Relaxed structures: CdSe/Zn0.5625Cd0.4375Se0.9375Te0.0625 on Zn0.125Cd0.875Se(001)

Each layer is strained to the substrate's lattice, and an alloy is one quasirandom cell.

Bulk Zn0.5625Cd0.4375Se0.9375Te0.0625, strained in its (001) plane (7 Cd, 15 Se, 1 Te and 9 Zn atoms), relaxed in r2SCAN+rVV10:
32
Lattice="8.5659 0 0 0 8.5659 0 0 0 11.2422" pbc="T T T"
Cd 4.332 0.058 0.776
Zn 8.527 0.052 0.789
Cd 4.325 4.241 0.821
Zn 8.537 4.252 0.791
Se 2.039 0.131 2.139
Se 2.023 4.16 2.116
Se 6.558 4.281 2.248
Se 6.536 0.003 2.267
Zn 2.083 2.17 3.525
Zn 6.487 2.152 3.544
Cd 2.091 6.407 3.506
Zn 6.49 6.411 3.548
Se 4.277 2.262 4.733
Se 4.394 6.293 4.843
Se 0.014 2.152 4.896
Se 8.469 6.41 5.002
Zn 0.037 0.029 6.191
Cd 4.232 0.027 6.164
Zn 4.319 4.24 6.23
Zn 8.541 4.248 6.251
Se 2.141 4.282 7.488
Se 6.438 4.162 7.605
Se 2.023 8.562 7.602
Te 6.522 0.088 7.735
Cd 2.065 2.178 9.106
Cd 2.061 6.384 9.106
Zn 6.479 2.257 9.17
Cd 6.484 6.284 9.194
Se 4.378 2.173 10.438
Se 4.25 6.414 10.586
Se 8.452 2.176 10.662
Se 0.016 6.415 10.804

A superlattice of the two layers (34 Cd, 47 Se, 1 Te and 14 Zn atoms), relaxed in r2SCAN:
96
Lattice="8.5659 0 0 0 8.5659 0 0 0 35.474" pbc="T T T"
Cd 4.306 0.027 0.721
Cd 4.304 4.258 0.7
Cd 8.551 0.028 0.794
Cd 8.553 4.261 0.782
Se 2.167 0.003 2.285
Se 6.406 0.017 2.33
Se 2.17 4.28 2.275
Se 6.404 4.265 2.316
Cd 2.154 2.144 3.849
Cd 2.154 6.421 3.841
Cd 6.419 2.145 3.892
Cd 6.418 6.42 3.854
Se 0.016 2.141 5.412
Se 4.274 2.141 5.429
Se 0.008 6.423 5.397
Se 4.282 6.423 5.414
Cd 0.005 4.286 6.967
Cd 4.283 4.286 6.975
Cd 0.006 8.561 6.967
Cd 4.283 8.56 6.975
Se 2.144 4.282 8.527
Se 6.427 4.282 8.523
Se 2.144 8.565 8.528
Se 6.428 8.565 8.525
Cd 2.151 2.141 10.085
Cd 6.418 2.141 10.086
Cd 2.152 6.422 10.082
Cd 6.418 6.423 10.083
Se 0.003 2.142 11.626
Se 0.003 6.42 11.618
Se 4.283 2.143 11.659
Se 4.282 6.42 11.652
Cd 0.006 4.286 13.176
Cd 4.277 4.285 13.226
Cd 0.006 8.56 13.168
Cd 4.276 8.56 13.215
Se 6.449 4.299 14.747
Se 6.447 8.546 14.732
Se 2.116 4.288 14.769
Se 2.117 8.556 14.757
Cd 2.069 2.133 16.31
Cd 6.481 2.132 16.261
Cd 2.074 6.428 16.338
Cd 6.489 6.43 16.326
Se 4.298 2.135 17.731
Se 4.287 6.432 17.786
Se 8.531 2.122 17.942
Se 8.558 6.438 17.996
Zn 8.537 4.257 19.249
Cd 4.318 0.023 19.298
Zn 8.541 0.026 19.312
Cd 4.333 4.263 19.28
Se 2.023 4.18 20.587
Se 2.036 0.106 20.676
Se 6.564 4.28 20.719
Se 6.537 8.555 20.773
Zn 2.081 2.185 22.008
Zn 6.489 2.153 22.036
Cd 2.087 6.39 22.038
Zn 6.492 6.398 22.06
Se 4.277 2.264 23.23
Se 0.016 2.156 23.398
Se 4.399 6.288 23.361
Se 8.462 6.405 23.527
Zn 0.035 0.034 24.712
Cd 4.235 0.032 24.68
Zn 4.321 4.234 24.744
Zn 8.539 4.244 24.774
Se 2.141 4.282 26.006
Se 6.437 4.16 26.13
Se 2.023 8.565 26.123
Te 6.521 0.092 26.263
Cd 2.06 2.183 27.633
Cd 2.054 6.382 27.632
Zn 6.478 2.262 27.705
Cd 6.48 6.282 27.723
Se 4.372 2.189 28.965
Se 4.244 6.409 29.114
Se 8.452 2.195 29.2
Se 0.013 6.404 29.343
Cd 4.336 0.065 30.531
Zn 8.525 0.058 30.554
Cd 4.313 4.246 30.612
Zn 8.538 4.254 30.611
Se 2.038 0.146 31.883
Se 6.537 0.01 32.023
Se 2.03 4.162 31.953
Se 6.536 4.283 32.057
Zn 2.094 2.136 33.334
Zn 6.47 2.138 33.338
Zn 6.478 6.435 33.334
Cd 2.11 6.455 33.287
Se 4.282 2.132 34.568
Se 0.002 2.137 34.678
Se 4.396 6.439 34.651
Se 8.472 6.434 34.758
